Relaxed structures from a DFT study of the aqueous oxidation of the Ge-H bond of Ge(OH)3-H by peracetic acid; 3 further explicit waters

They can include metastable forms and fragments. Learned potentials proposed many of the starting structures.

The reactants' complex (2 C, 1 Ge, 14 H and 9 O atoms, singlet), relaxed in B3LYP-D4 in a continuum of water:
26
pbc="F F F"
O 1.573 -1.441 -1.122
Ge 1.69 -1.696 0.653
O 1.284 -0.118 1.437
O 0.462 -2.847 1.216
H 3.082 -2.19 1.014
O 2.135 0.987 -1.964
O 1.5 1.761 -0.944
C 0.193 2.04 -1.203
C -0.353 2.967 -0.163
O -0.404 1.594 -2.158
O -0.962 -1.296 -1.951
O -1.354 0.34 2.056
O -1.998 -1.802 0.544
H 0.623 -1.457 -1.446
H -1.921 -1.006 1.134
H -0.458 -2.559 0.99
H 1.56 0.635 0.885
H 0.261 2.972 0.746
H -0.365 3.982 -0.593
H -1.386 2.674 0.067
H -0.976 -0.333 -2.097
H -1.447 -1.438 -1.103
H 1.975 0.039 -1.644
H -1.474 0.199 3.007
H -0.388 0.205 1.895
H -2.853 -2.212 0.744

The products' complex (2 C, 1 Ge, 14 H and 9 O atoms, singlet), relaxed in B3LYP-D4 in a continuum of water:
26
pbc="F F F"
O -1.402 1.214 1.406
Ge 0.316 0.857 1.678
O 0.778 -0.739 1.034
O 0.455 0.97 3.439
H 1.424 1.803 -0.078
O 1.399 2.011 0.886
O 1.22 1.226 -1.772
C 1.592 0.124 -2.19
C 2.057 -0.105 -3.597
O 1.604 -0.956 -1.44
O -0.992 -2.622 1.661
O -2.996 -0.875 2.27
O -1.588 1.629 -1.256
H -1.566 1.363 0.434
H 1.265 -0.797 -0.498
H 1.326 0.692 3.766
H -0.75 -3.106 2.466
H 2.092 0.84 -4.15
H 1.364 -0.804 -4.092
H 3.05 -0.58 -3.586
H -1.777 -2.071 1.913
H 0.135 -1.471 1.278
H -2.514 -0.076 1.947
H -3.779 -0.947 1.702
H -0.649 1.495 -1.498
H -2.066 0.927 -1.723

An intermediate (2 C, 1 Ge, 14 H and 9 O atoms, singlet), relaxed in B3LYP-D4 in a continuum of water:
26
pbc="F F F"
O 0.451 1.647 -0.43
Ge 0.396 0.32 -1.673
O -1.348 0.955 -2.16
O -0.264 -1.255 -1.048
H 0.975 0.405 -3.09
O 2.286 -0.227 -1.21
O 2.658 -0.197 0.181
C 2.491 -1.36 0.83
C 3.035 -1.289 2.225
O 1.964 -2.339 0.328
O -3.059 0.963 -0.395
O -2.455 -1.387 0.502
O -1.608 2.506 1.105
H 1.268 1.6 0.09
H -1.655 0.557 -2.989
H 0.47 -1.795 -0.69
H -2.347 0.955 -1.223
H 3.32 -0.267 2.505
H 2.279 -1.682 2.92
H 3.92 -1.943 2.277
H -2.952 0.037 0.014
H -2.63 1.608 0.26
H -1.634 -1.422 -0.062
H -3.018 -2.114 0.193
H -0.807 2.266 0.569
H -1.737 3.457 0.971
